Relaxed structures from a DFT study of SiH2F2 adsorbed on Si/Ti-terminated C54-TiSi2(131) (axes a < b < c)

They can include metastable forms and reference structures, such as a clean host or a free molecule. Learned potentials proposed many of the starting structures, and made any amorphous part.

A slab (F2H2Si49Ti24), relaxed in rev-vdW-DF2 with the first 36 atoms held:
77
Lattice="11.2998 0 0 -0.3276 9.7828 0 0 0 22.5" pbc="T T F"
Ti 2.534 0.134 6.02
Si -0.004 1.211 6
Si 8.731 2.317 6.04
Ti 6.192 3.394 6.02
Si 3.653 4.472 6
Si 1.088 5.578 6.04
Ti 9.849 6.655 6.02
Si 7.311 7.733 6
Si 4.746 8.839 6.04
Si 6.667 0.95 6.576
Si 4.103 2.057 6.615
Ti 1.564 3.134 6.596
Si 10.325 4.211 6.576
Si 7.76 5.317 6.615
Ti 5.221 6.395 6.596
Si 2.682 7.472 6.576
Si 0.117 8.578 6.615
Ti 8.879 9.656 6.596
Si 4.083 0.167 8.302
Si 1.518 1.274 8.342
Ti 10.279 2.351 8.322
Si 7.74 3.428 8.302
Si 5.175 4.535 8.342
Ti 2.636 5.612 8.322
Si 0.098 6.689 8.302
Si 8.832 7.796 8.342
Ti 6.294 8.873 8.322
Si 8.189 1.013 8.918
Ti 5.651 2.09 8.898
Si 3.112 3.168 8.878
Si 0.547 4.274 8.918
Ti 9.308 5.351 8.898
Si 6.769 6.428 8.878
Si 4.204 7.535 8.918
Ti 1.666 8.612 8.898
Si 10.427 9.69 8.878
Si 0.518 2.394 10.618
Si 4.182 5.649 10.619
Si 7.831 8.915 10.649
Si 5.594 0.258 10.696
Ti 3.035 1.331 10.654
Si 9.269 3.51 10.677
Ti 6.706 4.582 10.672
Si 1.615 6.774 10.678
Ti 10.368 7.849 10.669
Ti 9.746 1.038 11.176
Si 7.225 2.14 11.177
Ti 2.091 4.302 11.201
Si 10.885 5.407 11.184
Si 3.23 8.672 11.185
Si 0.951 0.003 11.273
Si 4.606 3.26 11.254
Si 8.281 6.505 11.268
Ti 5.743 7.556 11.268
Si 4.61 1.323 12.901
Ti 10.805 3.547 12.887
Si 8.336 4.547 12.945
Ti 3.145 6.78 12.88
Si 0.694 7.801 12.878
Ti 7.109 0.311 12.993
Si 1.979 2.473 12.961
Si 5.63 5.686 12.969
Si 9.327 9.018 12.974
Si 8.815 2.115 13.43
Si 7.394 7.494 13.411
Si 4.607 8.71 13.444
Ti 2.518 0.012 13.461
Si -0.026 1.058 13.481
Ti 6.22 3.218 13.46
Si 3.603 4.3 13.487
Si 1.114 5.365 13.534
Ti 9.873 6.526 13.456
H 6.828 9.674 14.781
Si 6.716 1.381 15.324
H 6.357 2.966 15.322
F 5.428 0.902 16.183
F 7.876 1.506 16.441

A slab (F2H2Si49Ti24), relaxed in rev-vdW-DF2 with the first 36 atoms held:
77
Lattice="11.2998 0 0 -0.3276 9.7828 0 0 0 22.5" pbc="T T F"
Ti 2.534 0.134 6.02
Si -0.004 1.211 6
Si 8.731 2.317 6.04
Ti 6.192 3.394 6.02
Si 3.653 4.472 6
Si 1.088 5.578 6.04
Ti 9.849 6.655 6.02
Si 7.311 7.733 6
Si 4.746 8.839 6.04
Si 6.667 0.95 6.576
Si 4.103 2.057 6.615
Ti 1.564 3.134 6.596
Si 10.325 4.211 6.576
Si 7.76 5.317 6.615
Ti 5.221 6.395 6.596
Si 2.682 7.472 6.576
Si 0.117 8.578 6.615
Ti 8.879 9.656 6.596
Si 4.083 0.167 8.302
Si 1.518 1.274 8.342
Ti 10.279 2.351 8.322
Si 7.74 3.428 8.302
Si 5.175 4.535 8.342
Ti 2.636 5.612 8.322
Si 0.098 6.689 8.302
Si 8.832 7.796 8.342
Ti 6.294 8.873 8.322
Si 8.189 1.013 8.918
Ti 5.651 2.09 8.898
Si 3.112 3.168 8.878
Si 0.547 4.274 8.918
Ti 9.308 5.351 8.898
Si 6.769 6.428 8.878
Si 4.204 7.535 8.918
Ti 1.666 8.612 8.898
Si 10.427 9.69 8.878
Si 0.518 2.392 10.618
Si 4.181 5.652 10.619
Si 5.592 0.259 10.698
Ti 3.037 1.336 10.658
Si 9.268 3.507 10.674
Ti 6.705 4.58 10.671
Si 1.615 6.774 10.677
Ti 10.373 7.843 10.659
Si 7.831 8.913 10.652
Ti 9.748 1.033 11.174
Si 7.224 2.143 11.196
Ti 2.089 4.302 11.193
Si 10.889 5.402 11.178
Si 3.231 8.673 11.179
Si 4.609 3.266 11.261
Si 8.284 6.498 11.26
Ti 5.743 7.557 11.283
Si 0.625 9.781 11.265
Si 4.612 1.333 12.893
Ti 10.798 3.535 12.883
Si 8.34 4.508 12.905
Ti 3.143 6.783 12.881
Si 0.691 7.799 12.886
Ti 7.117 0.283 12.979
Si 1.988 2.483 12.972
Si 5.616 5.675 12.969
Si 9.339 8.998 12.956
Ti 9.868 6.511 13.443
Si 7.412 7.477 13.419
Si 4.589 8.728 13.442
Ti 2.515 0.017 13.45
Si -0.017 1.045 13.465
Si 8.853 2.049 13.463
Ti 6.218 3.224 13.541
Si 3.569 4.318 13.493
Si 1.105 5.362 13.525
H 6.978 9.427 14.677
Si 6.867 1.138 15.378
F 6.349 2.878 15.511
F 5.581 0.589 16.211
H 7.955 1.256 16.383

A slab (F2H2Si49Ti24), relaxed in rev-vdW-DF2 with the first 36 atoms held:
77
Lattice="11.2998 0 0 -0.3276 9.7828 0 0 0 22.5" pbc="T T F"
Ti 2.534 0.134 6.02
Si -0.004 1.211 6
Si 8.731 2.317 6.04
Ti 6.192 3.394 6.02
Si 3.653 4.472 6
Si 1.088 5.578 6.04
Ti 9.849 6.655 6.02
Si 7.311 7.733 6
Si 4.746 8.839 6.04
Si 6.667 0.95 6.576
Si 4.103 2.057 6.615
Ti 1.564 3.134 6.596
Si 10.325 4.211 6.576
Si 7.76 5.317 6.615
Ti 5.221 6.395 6.596
Si 2.682 7.472 6.576
Si 0.117 8.578 6.615
Ti 8.879 9.656 6.596
Si 4.083 0.167 8.302
Si 1.518 1.274 8.342
Ti 10.279 2.351 8.322
Si 7.74 3.428 8.302
Si 5.175 4.535 8.342
Ti 2.636 5.612 8.322
Si 0.098 6.689 8.302
Si 8.832 7.796 8.342
Ti 6.294 8.873 8.322
Si 8.189 1.013 8.918
Ti 5.651 2.09 8.898
Si 3.112 3.168 8.878
Si 0.547 4.274 8.918
Ti 9.308 5.351 8.898
Si 6.769 6.428 8.878
Si 4.204 7.535 8.918
Ti 1.666 8.612 8.898
Si 10.427 9.69 8.878
Ti 3.068 1.314 10.645
Si 0.517 2.386 10.642
Si 4.175 5.653 10.616
Si 7.833 8.923 10.627
Si 5.602 0.253 10.678
Si 9.262 3.515 10.682
Ti 6.699 4.593 10.652
Si 1.613 6.772 10.69
Ti 10.362 7.846 10.69
Si 7.222 2.149 11.179
Ti 2.105 4.293 11.181
Si 10.85 5.389 11.186
Si 8.259 6.532 11.25
Ti 5.742 7.566 11.189
Si 3.243 8.659 11.182
Ti 9.73 1.04 11.251
Si 4.604 3.269 11.284
Si 0.638 9.777 11.275
Si 8.26 4.598 12.815
Ti 7.138 0.284 12.892
Si 4.682 1.281 12.878
Si 2.048 2.436 12.898
Ti 3.155 6.8 12.892
Ti 10.781 3.565 12.995
Si 5.637 5.738 12.957
Si 0.664 7.834 12.955
Si 9.274 8.972 12.983
Si 1.147 5.385 13.38
Ti 2.237 9.771 13.45
Si 0.055 1.014 13.457
Si 8.682 2.177 13.477
Ti 6.196 3.28 13.454
Si 3.641 4.314 13.482
Ti 9.839 6.519 13.542
Si 7.218 7.587 13.468
Si 4.766 8.629 13.53
H 0.678 4.162 14.384
Si 9.688 4.133 15.27
F 9.825 5.925 15.485
H 8.235 4.053 15.686
F 10.505 3.737 16.61

A slab (F2H2Si49Ti24), relaxed in rev-vdW-DF2 with the first 36 atoms held:
77
Lattice="11.2998 0 0 -0.3276 9.7828 0 0 0 22.5" pbc="T T F"
Ti 2.534 0.134 6.02
Si -0.004 1.211 6
Si 8.731 2.317 6.04
Ti 6.192 3.394 6.02
Si 3.653 4.472 6
Si 1.088 5.578 6.04
Ti 9.849 6.655 6.02
Si 7.311 7.733 6
Si 4.746 8.839 6.04
Si 6.667 0.95 6.576
Si 4.103 2.057 6.615
Ti 1.564 3.134 6.596
Si 10.325 4.211 6.576
Si 7.76 5.317 6.615
Ti 5.221 6.395 6.596
Si 2.682 7.472 6.576
Si 0.117 8.578 6.615
Ti 8.879 9.656 6.596
Si 4.083 0.167 8.302
Si 1.518 1.274 8.342
Ti 10.279 2.351 8.322
Si 7.74 3.428 8.302
Si 5.175 4.535 8.342
Ti 2.636 5.612 8.322
Si 0.098 6.689 8.302
Si 8.832 7.796 8.342
Ti 6.294 8.873 8.322
Si 8.189 1.013 8.918
Ti 5.651 2.09 8.898
Si 3.112 3.168 8.878
Si 0.547 4.274 8.918
Ti 9.308 5.351 8.898
Si 6.769 6.428 8.878
Si 4.204 7.535 8.918
Ti 1.666 8.612 8.898
Si 10.427 9.69 8.878
Si 0.526 2.392 10.621
Si 4.175 5.65 10.647
Si 7.832 8.915 10.619
Si 5.61 0.245 10.675
Ti 3.049 1.319 10.672
Si 9.257 3.513 10.677
Ti 6.716 4.582 10.658
Si 1.608 6.784 10.701
Ti 10.352 7.86 10.662
Ti 9.733 1.042 11.192
Si 7.232 2.14 11.178
Si 10.874 5.413 11.174
Ti 5.763 7.553 11.17
Si 3.236 8.664 11.196
Si 0.956 0.003 11.263
Si 4.629 3.237 11.258
Ti 2.086 4.3 11.285
Si 8.265 6.522 11.264
Ti 7.139 0.275 12.885
Si 4.684 1.25 12.904
Ti 10.784 3.525 12.881
Si 8.332 4.537 12.884
Si 0.624 7.864 12.92
Si 1.96 2.419 12.973
Si 5.685 5.74 12.955
Ti 3.138 6.8 12.969
Si 9.299 9.008 12.97
Ti 6.213 3.249 13.444
Si 3.761 4.219 13.414
Si 0.926 5.477 13.43
Ti 9.824 6.543 13.442
Si 11.209 1.062 13.495
Si 8.747 2.103 13.524
Si 7.295 7.572 13.467
Si 4.859 8.57 13.459
Ti 2.236 9.754 13.539
H 3.242 6.122 14.659
Si 2.734 7.611 15.359
F 2.36 9.375 15.509
H 1.523 7.167 16.111
F 3.926 7.644 16.452

A slab (F2H2Si49Ti24), relaxed in rev-vdW-DF2 with the first 36 atoms held:
77
Lattice="11.2998 0 0 -0.3276 9.7828 0 0 0 22.5" pbc="T T F"
Ti 2.534 0.134 6.02
Si -0.004 1.211 6
Si 8.731 2.317 6.04
Ti 6.192 3.394 6.02
Si 3.653 4.472 6
Si 1.088 5.578 6.04
Ti 9.849 6.655 6.02
Si 7.311 7.733 6
Si 4.746 8.839 6.04
Si 6.667 0.95 6.576
Si 4.103 2.057 6.615
Ti 1.564 3.134 6.596
Si 10.325 4.211 6.576
Si 7.76 5.317 6.615
Ti 5.221 6.395 6.596
Si 2.682 7.472 6.576
Si 0.117 8.578 6.615
Ti 8.879 9.656 6.596
Si 4.083 0.167 8.302
Si 1.518 1.274 8.342
Ti 10.279 2.351 8.322
Si 7.74 3.428 8.302
Si 5.175 4.535 8.342
Ti 2.636 5.612 8.322
Si 0.098 6.689 8.302
Si 8.832 7.796 8.342
Ti 6.294 8.873 8.322
Si 8.189 1.013 8.918
Ti 5.651 2.09 8.898
Si 3.112 3.168 8.878
Si 0.547 4.274 8.918
Ti 9.308 5.351 8.898
Si 6.769 6.428 8.878
Si 4.204 7.535 8.918
Ti 1.666 8.612 8.898
Si 10.427 9.69 8.878
Si 5.641 0.22 10.624
Si 0.507 2.391 10.631
Si 4.173 5.654 10.627
Si 7.851 8.893 10.611
Ti 3.049 1.333 10.693
Si 9.247 3.525 10.688
Ti 6.702 4.591 10.671
Si 1.614 6.79 10.691
Ti 10.367 7.848 10.682
Ti 9.727 1.04 11.209
Si 7.227 2.145 11.191
Ti 2.081 4.312 11.173
Si 10.884 5.406 11.178
Ti 5.759 7.552 11.194
Si 3.257 8.673 11.192
Si 0.949 0.007 11.299
Si 4.614 3.259 11.305
Si 8.271 6.512 11.285
Si 4.734 1.235 12.843
Ti 7.16 0.248 12.861
Ti 10.77 3.551 12.891
Si 8.315 4.531 12.921
Ti 3.149 6.814 12.898
Si 0.705 7.818 12.917
Si 1.933 2.506 12.961
Si 5.635 5.724 12.976
Si 9.305 8.973 12.962
Si 3.572 4.334 13.439
Ti 2.587 0.069 13.516
Si 11.234 1.069 13.496
Si 8.724 2.108 13.513
Ti 6.149 3.224 13.543
Si 1.112 5.361 13.518
Ti 9.871 6.513 13.458
Si 7.276 7.558 13.494
Si 4.802 8.607 13.511
H 2.988 0.703 15.206
Si 4.274 1.756 15.217
H 5.515 2.85 15.247
F 5.129 0.744 16.149
F 3.425 2.712 16.207
